Relaxed structures from a DFT study of interstitial H in amorphous Ga-Zn oxide (Ga:Zn = 1:1)

They can include metastable forms and reference structures, such as a clean host or a free molecule. Learned potentials proposed many of the starting structures, and made any amorphous part.

A periodic cell (Ga36HO90Zn36, charge +1), relaxed in r2SCAN:
163
Lattice="12.7133 0 0 0 12.7133 0 0 0 12.7133" pbc="T T T"
Zn 3.652 9.013 0.034
O 2.919 1.527 0.112
Zn 2.646 12.182 0.118
Ga 6.898 9.36 0.271
O 9.673 3.566 0.434
Ga 4.436 6.071 0.384
O 5.211 9.886 0.639
O 8.036 10.76 0.617
O 12.548 9.108 0.711
Zn 4.971 1.808 0.842
Ga 1.405 2.359 0.794
O 2.97 5.011 0.807
O 0.36 6.445 0.794
O 5.777 12.656 1.023
O 7.038 2.532 1.087
Zn 12.336 12.33 1.101
Ga 7.672 12.515 1.145
O 7.517 7.96 1.286
O 10.749 11.298 1.374
O 0.108 1.341 1.526
Ga 6.349 4.174 1.463
O 2.974 8.114 1.634
Zn 9.335 8.236 1.705
Zn 9.58 4.855 1.824
Zn 1.144 7.898 1.81
Ga 4.947 11.184 1.933
O 3.12 11.42 1.879
O 5.117 6.346 2.14
O 10.332 6.609 2.085
O 4.801 3.325 2.188
Ga 11.772 9.827 2.289
O 1.76 3.143 2.424
O 7.562 4.94 2.641
Ga 3.127 4.295 2.704
Zn 6.929 6.84 2.702
O 0.112 11.223 2.824
O 8.214 12.689 2.881
Ga 3.801 7.323 3.049
O 10.02 9.5 3.085
Zn 9.701 11.54 3.085
O 12.575 8.295 3.295
O 6.032 10.77 3.327
Ga 1.867 11.32 3.29
Zn 0.806 1.652 3.4
O 9.873 3.895 3.517
Ga 11.464 6.795 3.514
O 2.736 5.912 3.574
O 12.474 5.297 3.785
Ga 5.156 2.481 3.885
O 4.924 0.706 4
O 1.832 0.217 4.122
Ga 8.153 3.823 4.121
Zn 6.65 12.477 4.078
O 4.544 8.396 4.308
O 2.042 9.742 4.264
H 11.751 12.081 4.295
Ga 11.468 3.917 4.416
O 7.589 7.653 4.425
Zn 6.324 9.225 4.37
O 6.866 2.607 4.52
O 3.766 3.511 4.47
O 12.188 2.292 4.602
Zn 9.453 8.597 4.755
O 10.889 12.159 4.76
Zn 1.366 5.608 4.872
Zn 0.488 8.879 5.143
Zn 3.385 0.325 5.198
O 10.738 7.225 5.158
Ga 3.518 9.602 5.3
Zn 10.918 1.284 5.643
O 8.157 4.887 5.662
O 3.88 11.284 5.847
O 9.247 2.31 5.919
Ga 7.461 6.572 5.95
O 0.905 7.098 6.128
O 7.033 12.402 6.055
Zn 7.472 1.592 6.223
Ga 3.067 3.336 6.151
O 1.483 4.19 6.164
O 9.462 9.85 6.189
O 11.189 4.49 6.262
O 6.287 9.607 6.31
Zn 11.107 10.894 6.391
O 0.055 10.007 6.622
O 3.029 1.574 6.698
Ga 9.462 3.961 6.707
Zn 11.621 6.423 6.659
O 5.701 6.61 6.7
Zn 7.99 10.913 6.822
Zn 5.459 11.451 6.847
O 3.496 8.56 6.894
Zn 0.039 3.409 7.183
O 4.47 3.818 7.295
Ga 5.341 8.389 7.301
O 11.661 1.826 7.41
O 8.415 7.01 7.418
Ga 2.169 7.377 7.443
Ga 4.921 5.444 7.94
Zn 9.127 8.683 7.883
O 6.89 2.218 7.97
O 10.8 11.882 8.098
Zn 5.023 2.197 8.197
Zn 1.016 10.338 8.237
Zn 2.253 1.067 8.357
O 3.153 6.047 8.357
O 9.018 4.141 8.464
O 11.674 6.287 8.614
O 8.169 10.228 8.626
O 5.201 11.021 8.71
Ga 10.903 0.903 8.772
Zn 7.854 5.788 8.845
O 1.278 8.289 8.785
O 2.09 11.823 8.838
O 1.031 3.699 8.911
O 10.726 8.939 8.948
O 5.759 8.476 9.049
Ga 8.167 2.644 9.209
O 4.098 0.978 9.286
Ga 12.201 7.911 9.298
O 9.144 1.076 9.468
Ga 2.428 4.717 9.54
O 6.006 5.494 9.457
Ga 10.866 10.681 9.485
Ga 6.651 10.101 9.644
Ga 3.807 11.809 9.551
Ga 10.67 5.383 9.962
O 12.656 10.642 10.034
O 11.977 1.05 10.238
O 9.08 6.327 10.168
O 1.741 1.531 10.288
Ga 0.167 2.714 10.266
O 11.21 3.625 10.252
O 3.78 3.692 10.269
Zn 5.711 7.264 10.51
Zn 0.707 12.472 10.49
Zn 2.089 7.692 10.67
O 6.964 11.693 10.689
Ga 8.595 12.515 10.741
Ga 3.487 1.917 10.929
O 7.631 3.209 10.854
O 1.798 5.834 10.87
O 9.941 11.296 10.92
Zn 5.728 3.868 10.952
O 12.609 8.141 11.069
O 7.121 8.765 11.21
Zn 8.829 7.784 11.259
O 3.88 11.882 11.37
O 2.298 9.37 11.486
O 5.244 1.897 11.615
Zn 5.634 12.658 11.635
O 11.212 5.827 11.712
O 4.296 7.314 11.781
Ga 0.549 9.884 11.756
O 0.596 3.53 12.219
Zn 11.261 3.943 12.232
O 0.809 11.691 12.347
O 8.476 0.705 12.394
Ga 8.292 2.573 12.471
Ga 11.714 7.388 12.55
O 10.071 8.458 12.543
O 5.847 4.965 12.598
Ga 1.379 5.262 12.576
Zn 9.847 10.45 12.633

A periodic cell (Ga36HO90Zn36, charge +1), relaxed in HSE06:
163
Lattice="12.7133 0 0 0 12.7133 0 0 0 12.7133" pbc="T T T"
Zn 3.658 8.976 0.048
O 2.91 1.533 0.105
Zn 2.65 12.187 0.119
Ga 6.898 9.352 0.267
O 9.671 3.562 0.424
Ga 4.449 6.054 0.395
O 5.213 9.884 0.626
O 8.031 10.754 0.604
O 12.546 9.116 0.701
Zn 4.969 1.797 0.841
Ga 1.406 2.364 0.795
O 2.974 5.015 0.817
O 0.369 6.458 0.78
O 5.778 12.646 1.019
O 7.043 2.521 1.079
Zn 12.34 12.333 1.1
Ga 7.67 12.505 1.137
O 7.519 7.963 1.289
O 10.753 11.298 1.371
O 0.111 1.346 1.52
Ga 6.357 4.152 1.467
O 2.97 8.125 1.666
Zn 9.341 8.222 1.7
Zn 9.579 4.833 1.835
Zn 1.139 7.906 1.806
Ga 4.945 11.172 1.921
O 3.123 11.424 1.882
O 5.116 6.348 2.146
O 10.316 6.592 2.111
O 4.81 3.316 2.194
Ga 11.771 9.828 2.283
O 1.774 3.136 2.422
O 7.557 4.929 2.641
Ga 3.136 4.287 2.707
Zn 6.933 6.831 2.697
O 0.115 11.218 2.815
O 8.206 12.669 2.87
Ga 3.799 7.311 3.057
O 10.026 9.497 3.074
Zn 9.715 11.551 3.079
O 12.569 8.297 3.288
O 6.016 10.756 3.32
Ga 1.865 11.319 3.287
Zn 0.801 1.654 3.396
O 9.862 3.881 3.531
Ga 11.461 6.801 3.518
O 2.746 5.896 3.582
O 12.46 5.303 3.8
Ga 5.165 2.482 3.891
O 4.928 0.714 4.004
O 1.826 0.213 4.118
Ga 8.143 3.834 4.128
Zn 6.639 12.458 4.068
O 4.526 8.388 4.318
O 2.038 9.752 4.271
H 11.758 12.077 4.296
Ga 11.457 3.921 4.421
O 7.581 7.65 4.43
Zn 6.302 9.216 4.378
O 6.868 2.616 4.528
O 3.78 3.511 4.472
O 12.182 2.302 4.593
Zn 9.455 8.599 4.748
O 10.9 12.16 4.757
Zn 1.365 5.6 4.871
Zn 0.492 8.878 5.142
Zn 3.38 0.326 5.189
O 10.748 7.237 5.161
Ga 3.512 9.603 5.301
Zn 10.929 1.29 5.642
O 8.156 4.894 5.663
O 3.877 11.282 5.837
O 9.251 2.3 5.935
Ga 7.455 6.578 5.957
O 7.031 12.39 6.043
Ga 3.08 3.344 6.149
O 0.915 7.094 6.13
Zn 7.478 1.576 6.222
O 1.49 4.176 6.156
O 9.461 9.852 6.182
O 11.178 4.486 6.267
O 6.274 9.605 6.314
Zn 11.104 10.898 6.396
O 0.055 10.015 6.615
O 3.062 1.584 6.701
Ga 9.451 3.954 6.706
Zn 11.628 6.416 6.654
O 5.7 6.62 6.714
Zn 7.983 10.902 6.813
Zn 5.451 11.449 6.841
O 3.491 8.562 6.893
Zn 0.042 3.413 7.185
O 4.467 3.837 7.301
Ga 5.333 8.394 7.311
O 11.679 1.817 7.412
O 8.399 7.02 7.424
Ga 2.172 7.38 7.444
Zn 9.13 8.69 7.878
O 6.876 2.173 7.972
Ga 4.921 5.455 7.951
O 10.806 11.889 8.105
Zn 5.007 2.193 8.169
Zn 1.016 10.352 8.227
Zn 2.258 1.065 8.351
O 8.983 4.115 8.45
O 3.15 6.051 8.359
O 11.677 6.307 8.617
O 8.151 10.222 8.617
O 5.199 11.047 8.709
Ga 10.903 0.909 8.771
O 1.277 8.294 8.777
O 2.091 11.832 8.832
O 1.038 3.711 8.915
Zn 7.872 5.778 8.851
O 10.738 8.96 8.929
O 5.721 8.505 9.061
Ga 8.147 2.623 9.201
O 4.09 0.988 9.289
Ga 12.202 7.932 9.286
O 9.146 1.072 9.468
Ga 2.432 4.723 9.547
O 6.01 5.512 9.457
Ga 10.876 10.691 9.488
Ga 3.804 11.824 9.549
Ga 6.641 10.112 9.635
Ga 10.7 5.406 9.977
O 12.662 10.649 10.037
O 11.976 1.067 10.232
O 11.228 3.648 10.25
O 9.101 6.324 10.168
O 1.736 1.543 10.284
Ga 0.172 2.724 10.26
O 3.779 3.695 10.273
Zn 5.709 7.277 10.512
Zn 0.702 12.486 10.495
Zn 2.064 7.7 10.657
O 6.965 11.694 10.684
Ga 8.595 12.51 10.738
O 7.623 3.184 10.85
Ga 3.482 1.922 10.927
O 1.812 5.836 10.88
O 9.938 11.291 10.914
Zn 5.728 3.861 10.966
O 12.608 8.153 11.056
O 7.124 8.753 11.211
Zn 8.823 7.767 11.277
O 3.872 11.89 11.361
O 2.297 9.356 11.507
O 5.232 1.894 11.617
Zn 5.629 12.655 11.631
O 11.219 5.836 11.724
O 4.313 7.298 11.804
Ga 0.561 9.893 11.757
O 0.602 3.54 12.228
Zn 11.263 3.946 12.228
O 0.812 11.697 12.342
O 8.475 0.697 12.389
Ga 8.295 2.563 12.466
Ga 11.729 7.401 12.538
O 10.079 8.453 12.546
O 5.854 4.95 12.614
Ga 1.389 5.266 12.581
Zn 9.845 10.451 12.632

A periodic cell (Ga36HO90Zn36, charge +1), relaxed in r2SCAN:
163
Lattice="12.7133 0 0 0 12.7133 0 0 0 12.7133" pbc="T T T"
O 2.786 1.471 0.081
Zn 3.687 8.935 0.073
Zn 2.608 12.087 0.122
Ga 6.925 9.447 0.314
O 9.721 3.609 0.377
Ga 4.554 5.973 0.445
O 5.207 9.947 0.596
O 12.531 9.079 0.716
O 8.02 10.888 0.741
Ga 1.321 2.347 0.81
O 3.032 4.964 0.833
O 0.397 6.442 0.788
Zn 4.612 1.731 0.867
O 5.664 0.012 1.043
O 7.264 2.341 1.103
Zn 12.266 12.345 1.128
Ga 7.542 0.276 1.162
O 7.46 7.994 1.321
O 10.729 11.22 1.296
Ga 6.435 3.928 1.476
O 0.011 1.365 1.564
Zn 9.312 8.105 1.624
O 2.961 8.156 1.7
Zn 9.584 4.804 1.835
Zn 1.129 7.92 1.825
Ga 4.946 11.187 1.944
O 3.11 11.413 1.899
O 10.365 6.553 2.042
O 4.839 3.198 2.177
O 5.113 6.312 2.207
Ga 11.713 9.837 2.278
O 1.798 3.084 2.429
Zn 9.15 11.18 2.544
O 7.573 4.832 2.63
Ga 3.139 4.271 2.718
Zn 6.942 6.753 2.687
O 0.086 11.215 2.791
O 8.142 0.026 2.87
O 9.928 9.424 3.003
Ga 3.79 7.306 3.072
O 12.532 8.317 3.298
O 6.039 10.734 3.326
Ga 1.83 11.302 3.29
Zn 0.777 1.632 3.428
O 9.902 3.865 3.513
Ga 11.455 6.791 3.501
O 2.725 5.886 3.577
O 12.482 5.306 3.774
Ga 5.157 2.421 3.91
O 4.904 0.653 4.028
O 1.817 0.199 4.124
Zn 6.638 12.437 4.105
Ga 8.199 3.746 4.163
O 4.509 8.383 4.343
O 2.005 9.753 4.309
H 11.637 12.123 4.322
Ga 11.487 3.927 4.425
O 7.572 7.616 4.409
Zn 6.299 9.177 4.371
O 6.871 2.553 4.511
O 3.793 3.505 4.457
O 12.248 2.334 4.68
Zn 9.429 8.603 4.739
Zn 1.36 5.612 4.878
O 10.923 12.223 4.976
O 10.705 7.213 5.132
Zn 3.358 0.285 5.212
Zn 0.453 8.874 5.154
Ga 3.492 9.593 5.329
Zn 10.94 1.306 5.68
O 8.156 4.879 5.653
O 9.241 2.363 5.866
Ga 7.457 6.56 5.946
O 3.872 11.267 5.89
Ga 3.075 3.338 6.138
O 0.897 7.09 6.13
O 7.033 12.379 6.069
Zn 7.504 1.559 6.212
O 1.502 4.201 6.173
O 9.476 9.804 6.21
O 11.193 4.519 6.26
O 6.288 9.583 6.312
Zn 11.125 10.903 6.391
Zn 11.605 6.453 6.646
O 3.048 1.573 6.691
Ga 9.472 3.987 6.711
O 5.7 6.601 6.711
O 0.002 9.899 6.697
Zn 8.015 10.895 6.801
O 3.492 8.554 6.928
Zn 5.471 11.418 6.863
Zn 0.04 3.438 7.179
O 4.477 3.813 7.278
Ga 5.344 8.377 7.32
O 8.411 6.995 7.42
Ga 2.161 7.364 7.449
O 11.615 1.901 7.461
O 6.878 2.202 7.934
Ga 4.917 5.432 7.944
Zn 9.112 8.677 7.888
Zn 5.008 2.171 8.149
O 10.828 11.883 8.115
Zn 1.014 10.321 8.247
Zn 2.251 1.034 8.326
O 3.151 6.035 8.354
O 9.008 4.146 8.462
O 11.642 6.295 8.601
O 8.156 10.239 8.624
O 5.188 10.974 8.724
Ga 10.895 0.902 8.785
Zn 7.827 5.786 8.844
O 1.265 8.264 8.796
O 2.088 11.805 8.821
O 1.008 3.745 8.923
O 10.67 8.916 9.028
O 5.801 8.446 9.065
Ga 8.148 2.64 9.165
O 4.108 0.96 9.272
Ga 12.177 7.91 9.295
O 9.121 1.074 9.427
Ga 2.431 4.721 9.549
O 5.987 5.474 9.472
Ga 10.87 10.674 9.483
Ga 3.8 11.79 9.542
Ga 6.658 10.098 9.669
Ga 10.644 5.383 9.948
O 12.659 10.635 10.049
O 1.716 1.522 10.228
Ga 0.141 2.716 10.231
O 9.042 6.3 10.185
O 11.949 1.055 10.268
O 11.192 3.63 10.258
O 3.769 3.665 10.259
Zn 5.71 7.256 10.524
Zn 0.68 12.474 10.504
Zn 2.01 7.71 10.674
O 6.93 11.717 10.699
Ga 8.568 12.517 10.7
O 7.6 3.187 10.817
Ga 3.455 1.883 10.893
O 1.872 5.843 10.905
O 9.907 11.298 10.882
Zn 5.697 3.824 10.962
O 12.626 8.142 11.063
Zn 8.831 7.826 11.186
O 7.157 8.852 11.238
O 3.833 11.923 11.357
O 2.306 9.349 11.546
O 5.17 1.9 11.692
O 11.233 5.861 11.672
Zn 5.599 12.658 11.66
Ga 0.544 9.882 11.782
O 4.425 7.262 11.896
O 0.615 3.553 12.227
Zn 11.334 4.006 12.232
O 8.546 0.731 12.323
Ga 8.409 2.595 12.363
O 0.762 11.691 12.363
Ga 11.732 7.391 12.548
O 10.059 8.451 12.509
Ga 1.448 5.266 12.604
Zn 9.768 10.439 12.559
O 5.923 4.815 12.67

A periodic cell (Ga36HO90Zn36, charge +1), relaxed in HSE06:
163
Lattice="12.7133 0 0 0 12.7133 0 0 0 12.7133" pbc="T T T"
O 2.766 1.474 0.074
Zn 3.692 8.922 0.09
Zn 2.615 12.084 0.123
Ga 6.927 9.38 0.299
O 9.722 3.622 0.359
Ga 4.544 5.979 0.454
O 5.226 9.933 0.592
O 12.533 9.089 0.706
O 8.058 10.76 0.712
Ga 1.311 2.351 0.812
O 3.028 4.969 0.845
O 0.404 6.453 0.785
Zn 4.57 1.734 0.866
O 5.674 0.033 1.051
O 7.285 2.399 1.099
Zn 12.263 12.348 1.121
Ga 7.507 0.458 1.214
O 7.469 7.906 1.273
O 10.736 11.213 1.273
Ga 6.412 3.958 1.491
O 0.003 1.373 1.56
Zn 9.315 8.093 1.616
O 2.961 8.138 1.713
Zn 9.579 4.788 1.847
Zn 1.123 7.936 1.823
Ga 4.974 11.18 1.926
O 3.136 11.411 1.898
O 10.345 6.535 2.075
O 4.841 3.189 2.182
O 5.11 6.298 2.216
Ga 11.703 9.846 2.268
O 1.81 3.073 2.426
Zn 9.094 11.156 2.435
O 7.566 4.827 2.642
Ga 3.137 4.266 2.724
Zn 6.943 6.748 2.699
O 0.098 11.21 2.769
O 8.126 0.023 2.852
O 9.924 9.42 2.983
Ga 3.787 7.289 3.08
O 12.522 8.324 3.292
O 6.051 10.719 3.312
Ga 1.836 11.302 3.275
Zn 0.766 1.63 3.424
O 9.892 3.845 3.522
Ga 11.451 6.801 3.505
O 2.732 5.871 3.591
O 12.466 5.313 3.791
Ga 5.161 2.423 3.918
O 4.912 0.662 4.035
O 1.822 0.197 4.105
Zn 6.63 12.414 4.107
Ga 8.191 3.756 4.17
O 4.495 8.38 4.339
O 2.004 9.762 4.303
H 11.646 12.123 4.337
Ga 11.474 3.932 4.429
O 7.564 7.617 4.42
Zn 6.28 9.172 4.387
O 6.874 2.559 4.509
O 3.801 3.503 4.458
O 12.246 2.349 4.678
Zn 9.44 8.617 4.728
Zn 1.353 5.603 4.882
O 10.952 12.232 5.001
O 10.715 7.23 5.136
Zn 3.356 0.285 5.202
Zn 0.458 8.877 5.152
Ga 3.485 9.593 5.322
Zn 10.953 1.316 5.688
O 8.156 4.888 5.654
O 9.242 2.357 5.872
O 3.876 11.263 5.87
Ga 7.453 6.566 5.957
Ga 3.087 3.346 6.139
O 0.905 7.088 6.133
O 7.037 12.363 6.06
Zn 7.511 1.542 6.203
O 1.508 4.186 6.17
O 9.479 9.806 6.209
O 11.18 4.519 6.264
O 6.274 9.579 6.32
Zn 11.128 10.906 6.408
Zn 11.612 6.449 6.641
O 3.083 1.582 6.695
Ga 9.462 3.978 6.708
O 5.698 6.608 6.723
O 0.017 9.913 6.692
Zn 8.015 10.885 6.806
O 3.484 8.552 6.914
Zn 5.465 11.413 6.858
Zn 0.037 3.445 7.183
O 4.477 3.83 7.282
Ga 5.329 8.379 7.325
O 8.392 7 7.434
Ga 2.162 7.367 7.449
O 11.619 1.901 7.479
O 6.862 2.143 7.931
Zn 9.122 8.677 7.884
Ga 4.914 5.444 7.954
Zn 4.991 2.16 8.114
O 10.822 11.896 8.128
Zn 1.023 10.33 8.245
Zn 2.261 1.026 8.322
O 8.968 4.107 8.442
O 3.145 6.037 8.356
O 11.653 6.317 8.602
O 8.139 10.218 8.622
O 5.2 11.018 8.727
Ga 10.883 0.91 8.797
O 1.275 8.271 8.793
O 2.102 11.81 8.819
O 1.012 3.759 8.928
Zn 7.846 5.761 8.854
O 10.693 8.938 9.005
O 5.723 8.483 9.077
Ga 8.121 2.611 9.154
O 4.102 0.974 9.281
Ga 12.187 7.932 9.286
O 9.117 1.072 9.462
O 5.988 5.495 9.472
Ga 10.881 10.686 9.487
Ga 3.807 11.807 9.548
Ga 2.43 4.731 9.559
Ga 6.644 10.099 9.661
Ga 10.688 5.401 9.957
O 12.666 10.644 10.05
O 1.712 1.533 10.221
Ga 0.144 2.719 10.218
O 9.071 6.271 10.187
O 11.95 1.067 10.267
O 11.208 3.644 10.251
O 3.761 3.671 10.267
Zn 5.715 7.27 10.529
Zn 0.676 12.486 10.51
Zn 2.013 7.721 10.668
O 6.936 11.698 10.712
Ga 8.565 12.507 10.733
O 7.58 3.182 10.8
Ga 3.451 1.89 10.889
O 1.885 5.85 10.916
O 9.915 11.304 10.882
Zn 5.682 3.828 10.976
O 12.635 8.157 11.051
Zn 8.819 7.77 11.22
O 7.145 8.793 11.219
O 3.842 11.928 11.358
O 2.309 9.348 11.566
O 5.156 1.901 11.704
O 11.274 5.863 11.67
Zn 5.608 12.656 11.67
Ga 0.556 9.892 11.783
O 4.421 7.258 11.905
O 0.621 3.562 12.239
Zn 11.344 4.008 12.225
O 8.508 0.751 12.34
Ga 8.416 2.623 12.33
O 0.77 11.698 12.359
Ga 11.757 7.399 12.534
O 10.078 8.411 12.504
Zn 9.789 10.396 12.536
Ga 1.451 5.271 12.608
O 5.908 4.819 12.68

A periodic cell (Ga36HO90Zn36, charge +1), relaxed in r2SCAN:
163
Lattice="12.7133 0 0 0 12.7133 0 0 0 12.7133" pbc="T T T"
Zn 3.675 8.993 0.046
Zn 2.65 12.17 0.148
O 2.967 1.515 0.25
O 9.639 3.53 0.434
Ga 4.456 6.035 0.364
Ga 6.894 9.219 0.429
O 7.989 10.7 0.404
O 12.559 9.07 0.742
O 5.217 9.844 0.728
O 2.987 4.983 0.833
Zn 5.003 1.778 0.886
Ga 1.418 2.335 0.885
O 0.399 6.434 0.854
Ga 7.72 12.421 0.995
O 5.814 12.618 1.031
O 7.032 2.485 1.102
Zn 12.355 12.302 1.117
O 10.758 11.265 1.373
Ga 6.355 4.122 1.529
O 0.116 1.31 1.605
O 3.009 8.099 1.656
Zn 9.592 4.813 1.847
Zn 1.182 7.902 1.848
Zn 9.343 8.251 1.85
O 3.174 11.457 1.921
O 7.44 8.355 1.977
Ga 4.988 11.185 1.978
O 5.183 6.314 2.117
O 10.313 6.581 2.156
O 4.801 3.271 2.269
Ga 11.795 9.817 2.32
O 1.77 3.112 2.518
O 8.404 0.012 2.631
Ga 3.132 4.278 2.728
O 7.602 4.84 2.701
O 0.234 11.165 2.705
Zn 7.016 6.692 2.808
Ga 3.868 7.284 3.027
O 10.112 9.506 3.169
Zn 9.927 11.675 3.208
O 12.634 8.28 3.335
Ga 1.911 11.317 3.309
Zn 0.767 1.595 3.478
O 9.957 3.868 3.511
Ga 11.505 6.785 3.542
O 5.992 10.878 3.482
O 2.806 5.895 3.613
O 12.54 5.297 3.795
Zn 7.061 0.388 3.855
Ga 5.104 2.446 3.977
Zn 6.483 9.095 4.119
O 1.879 0.195 4.184
Ga 8.277 3.686 4.224
O 4.953 0.653 4.276
O 4.62 8.398 4.252
O 6.912 2.44 4.369
Ga 11.529 3.931 4.442
O 2.099 9.785 4.356
O 7.675 7.561 4.524
O 3.777 3.519 4.558
O 12.272 2.328 4.757
Zn 9.519 8.566 4.804
Zn 1.405 5.646 4.9
O 10.569 12.211 4.913
O 10.81 7.198 5.197
Zn 0.482 8.903 5.175
Ga 3.566 9.469 5.33
Zn 5.65 11.544 5.318
Zn 3.256 0.402 5.41
Zn 10.868 1.228 5.574
O 9.188 2.43 5.738
O 8.139 4.84 5.706
O 7.294 12.472 5.761
Ga 7.503 6.535 6.043
O 6.257 9.664 6.14
O 3.876 11.229 6.076
Ga 3.081 3.421 6.242
O 1.49 4.25 6.234
O 0.962 7.129 6.155
Zn 7.557 1.57 6.337
O 11.211 4.527 6.279
O 9.497 9.767 6.251
Zn 11.102 10.978 6.279
O 0.011 10.01 6.643
Zn 8.031 10.937 6.617
Ga 9.512 3.959 6.741
Zn 11.687 6.438 6.711
O 3.039 1.661 6.839
O 5.729 6.659 6.777
O 3.561 8.523 6.929
Zn 0.023 3.331 7.107
H 4.204 11.154 7.063
Ga 5.444 8.468 7.29
O 11.429 1.938 7.384
O 4.495 3.872 7.374
O 8.414 7.016 7.523
Ga 2.18 7.404 7.509
Zn 9.07 8.747 7.932
O 6.838 2.125 7.998
Ga 4.929 5.508 8.016
O 10.884 11.863 8.108
Zn 4.966 2.161 8.19
Zn 0.937 10.435 8.238
O 3.136 6.051 8.424
O 4.858 11.143 8.423
Zn 2.132 1.34 8.536
O 8.972 4.065 8.459
O 8.074 10.4 8.482
Ga 10.879 0.884 8.741
O 11.798 6.293 8.664
O 1.3 8.345 8.826
O 1.934 11.997 8.837
O 1.169 3.447 8.873
Zn 7.894 5.742 8.919
O 10.684 8.918 9.006
O 5.811 8.664 9.078
Ga 8.128 2.598 9.22
Ga 6.41 10.47 9.202
Ga 12.221 7.968 9.326
O 9.108 1.027 9.411
O 3.991 1.085 9.379
O 6.018 5.565 9.517
Ga 10.873 10.669 9.486
Ga 3.663 11.927 9.535
Ga 2.413 4.682 9.562
Ga 10.816 5.417 10.032
O 12.646 10.602 10.077
O 11.978 1.043 10.182
O 9.188 6.241 10.175
Ga 0.18 2.682 10.345
O 11.308 3.657 10.301
O 3.765 3.738 10.387
Zn 5.753 7.361 10.549
O 6.817 11.75 10.509
Zn 0.668 12.452 10.529
O 1.706 1.536 10.574
Ga 8.525 12.431 10.629
Zn 2.127 7.63 10.716
O 7.606 3.209 10.848
O 1.682 5.77 10.864
O 9.874 11.236 10.893
Zn 5.728 3.891 10.974
Ga 3.477 1.972 11.061
O 12.593 8.117 11.112
O 3.838 11.853 11.352
Zn 8.895 7.514 11.453
O 2.299 9.324 11.525
Zn 5.576 12.651 11.639
O 5.25 1.893 11.662
O 4.203 7.253 11.739
O 7.129 8.155 11.68
O 11.204 5.816 11.83
Ga 0.56 9.849 11.79
O 8.401 0.675 12.251
O 0.581 3.514 12.334
Zn 11.263 3.919 12.304
O 0.823 11.666 12.363
Ga 8.255 2.539 12.457
Ga 1.379 5.237 12.619
Ga 11.743 7.386 12.632
Zn 9.863 10.397 12.63
O 5.867 4.911 12.653
O 10.054 8.396 12.69
